Relaxed structures: I4mm BaSrTi2O6(100) [perovskite (110)] on F-43m SiGe(110)

1 cell of BaSrTi2O6(100) on 2 of SiGe(110), with [010] along [001]; the film is strained by −0.8% and −1.4% in the plane and +1.1% along its normal. The learned potential PET-MAD placed the film on the substrate, for up to three pairs of terminations. DFT then relaxed up to 6 Å on each side of the interface, with the rest of the substrate held and the rest of the film rigid, and the same atoms of each slab alone.

The strained slab of I4mm BaSrTi2O6(100) [perovskite (110)] alone (7 Ba, 42 O, 7 Sr and 14 Ti atoms), relaxed in r2SCAN+rVV10:
70
Lattice="0 5.5305 0 -7.8213 0 0 0 0 33.6" pbc="T T F"
O -6.836 0.899 7.261
O -2.665 3.295 7.256
Ba -4.744 2.091 8.178
O -4.753 4.853 8.262
Sr -0.845 2.086 8.435
Ti -2.782 4.604 8.412
O -0.839 4.85 8.412
Ti -6.714 5.118 8.41
O -2.799 0.864 9.623
O -6.704 3.304 9.624
O -6.633 0.579 9.925
O -2.879 3.587 9.919
O -0.848 2.082 11.137
Ti -6.673 2.17 11.142
O -4.756 2.063 11.175
Ti -2.796 2.063 11.161
Sr -4.738 4.867 11.193
Ba -0.837 4.856 11.191
O -2.807 0.661 12.534
O -6.695 3.482 12.509
O -6.739 0.714 12.632
O -2.789 3.423 12.604
Ba -4.739 2.103 13.975
Sr -0.82 2.117 13.977
O -4.767 4.816 13.969
O -0.856 4.782 13.97
Ti -6.677 4.917 13.975
Ti -2.764 4.917 13.975
O -6.722 0.668 15.362
O -2.802 0.664 15.366
O -6.714 3.43 15.395
O -2.812 3.433 15.398
O -4.766 2.017 16.791
O -0.856 2.051 16.789
Ti -6.675 2.152 16.796
Ti -2.766 2.152 16.796
Sr -4.731 4.882 16.797
Ba -0.829 4.868 16.796
O -6.723 0.668 18.218
O -2.803 0.665 18.215
O -6.713 3.429 18.186
O -2.812 3.433 18.183
Ba -4.739 2.103 19.616
Sr -0.82 2.117 19.617
O -4.767 4.816 19.61
O -0.856 4.782 19.611
Ti -6.677 4.917 19.616
Ti -2.764 4.917 19.616
O -6.722 0.668 21.003
O -2.802 0.664 21.006
O -6.714 3.43 21.036
O -2.812 3.433 21.039
O -4.767 2.03 22.412
Ti -6.661 2.058 22.435
Sr -4.732 4.853 22.396
Ba -0.832 4.852 22.396
O -0.853 2.071 22.453
Ti -2.791 2.163 22.454
O -2.862 0.592 23.683
O -6.627 3.56 23.694
O -2.826 3.314 23.944
O -6.719 0.847 23.981
Sr -0.828 2.099 25.162
Ti -6.713 4.606 25.173
O -0.856 4.817 25.175
Ti -2.776 5.123 25.184
O -4.746 4.854 25.333
Ba -4.765 2.082 25.448
O -2.66 0.9 26.346
O -6.826 3.324 26.364
